Relaxed structures: Cmcm SrSn(010) on I4/mcm Zr2Ni(110)

2 cells of SrSn(010) on 2 of Zr2Ni(110), with [100] along [001]; the film is strained by +3.2% and +1.4% in the plane and −0.8% along its normal. The learned potential PET-MAD placed the film on the substrate, for up to three pairs of terminations. DFT then relaxed up to 6 Å on each side of the interface, with the rest of the substrate held and the rest of the film rigid, and the same atoms of each slab alone.

The interface (12 Ni, 8 Sn, 8 Sr and 24 Zr atoms), relaxed in r2SCAN+rVV10:
52
Lattice="5.235 0 0 0 9.1227 0 0 0 38.4" pbc="T T F"
Zr 5.233 2.284 7.556
Zr 2.615 6.846 7.556
Ni 1.305 0.001 8.195
Ni 3.921 0.004 8.195
Ni 1.303 4.565 8.195
Ni 3.923 4.563 8.195
Zr 2.616 2.281 9.03
Zr 5.233 6.843 9.03
Zr 5.23 0.789 10.447
Zr 5.229 3.772 10.45
Zr 2.612 5.351 10.447
Zr 2.611 8.334 10.45
Zr 2.617 2.283 11.977
Zr 5.234 6.844 11.977
Ni 1.309 0 12.772
Ni 3.926 0 12.772
Ni 1.309 4.561 12.772
Ni 3.926 4.561 12.772
Zr 0 2.281 13.556
Zr 2.618 6.842 13.556
Zr 2.627 0.793 15.06
Zr 2.628 3.768 15.06
Zr 5.228 5.354 15.06
Zr 5.228 8.329 15.06
Zr 0.051 2.276 16.56
Zr 2.571 6.837 16.559
Ni 1.31 4.553 17.308
Ni 3.929 4.553 17.307
Ni 1.311 9.115 17.308
Ni 3.928 9.114 17.307
Zr 2.723 2.267 18.267
Zr 5.134 6.828 18.265
Zr 0.09 0.7 19.51
Zr 0.091 3.829 19.512
Zr 2.532 5.262 19.511
Zr 2.532 8.389 19.51
Sr 3.701 2.263 21.961
Sr 4.161 6.825 21.96
Sn 1.313 4.544 22.355
Sn 1.313 9.105 22.354
Sn 1.292 2.263 24.36
Sn 1.335 6.824 24.36
Sr 3.931 4.543 25.015
Sr 3.931 9.105 25.015
Sr 1.312 2.261 27.752
Sr 1.312 6.822 27.752
Sn 3.929 4.546 28.444
Sn 3.929 9.108 28.444
Sn 3.935 2.265 30.397
Sn 3.935 6.826 30.397
Sr 1.319 4.542 30.866
Sr 1.319 9.103 30.866

The strained slab of Cmcm SrSn(010) alone (8 Sn and 8 Sr atoms), relaxed in r2SCAN+rVV10:
16
Lattice="5.235 0 0 0 9.1227 0 0 0 22.4" pbc="T T F"
Sr 3.939 2.263 6.729
Sr 3.939 6.824 6.729
Sn 1.32 4.548 7.196
Sn 1.32 9.109 7.196
Sn 1.315 2.266 9.149
Sn 1.315 6.828 9.149
Sr 3.934 4.543 9.846
Sr 3.934 9.104 9.846
Sr 1.316 2.257 12.558
Sr 1.316 6.818 12.558
Sn 3.933 4.542 13.249
Sn 3.933 9.104 13.249
Sn 3.939 2.261 15.202
Sn 3.939 6.822 15.202
Sr 1.323 4.538 15.671
Sr 1.323 9.099 15.671

The interface (12 Ni, 8 Sn, 8 Sr and 24 Zr atoms), relaxed in r2SCAN+rVV10:
52
Lattice="5.235 0 0 0 9.1227 0 0 0 38.4" pbc="T T F"
Zr 5.233 0.874 7.63
Zr 2.616 5.435 7.63
Zr 0 3.708 7.651
Zr 2.617 8.27 7.651
Zr 2.616 2.288 8.801
Zr 5.234 6.85 8.801
Ni 1.307 0.007 9.746
Ni 3.927 0.006 9.746
Ni 1.31 4.568 9.746
Ni 3.924 4.569 9.746
Zr 5.233 2.284 10.521
Zr 2.615 6.845 10.521
Zr 2.614 0.785 12.026
Zr 2.615 3.777 12.027
Zr 5.232 5.346 12.026
Zr 5.233 8.338 12.027
Zr 0 2.281 13.543
Zr 2.618 6.842 13.543
Ni 1.309 0 14.327
Ni 3.926 0 14.327
Ni 1.309 4.561 14.327
Ni 3.926 4.561 14.327
Zr 2.617 2.279 15.073
Zr 0 6.841 15.088
Zr 5.234 0.779 16.618
Zr 5.234 3.778 16.62
Zr 2.616 5.344 16.622
Zr 2.616 8.336 16.625
Zr 2.614 2.28 18.052
Zr 5.231 6.84 18.079
Ni 1.326 4.557 18.963
Ni 3.901 4.557 18.963
Ni 1.33 9.114 18.97
Ni 3.897 9.114 18.97
Zr 5.231 2.266 19.498
Zr 2.612 6.832 19.604
Sn 2.612 2.243 21.302
Sr 5.227 4.777 21.756
Sr 5.227 8.856 21.755
Sn 2.609 6.816 22.605
Sn 2.607 0.128 24.16
Sn 2.607 4.388 24.168
Sr 5.224 2.258 24.759
Sr 5.225 6.817 24.944
Sr 2.605 4.538 27.592
Sr 2.605 9.1 27.592
Sn 5.222 2.263 28.284
Sn 5.222 6.824 28.284
Sn 5.228 4.543 30.237
Sn 5.228 9.104 30.237
Sr 2.612 2.258 30.706
Sr 2.612 6.82 30.706
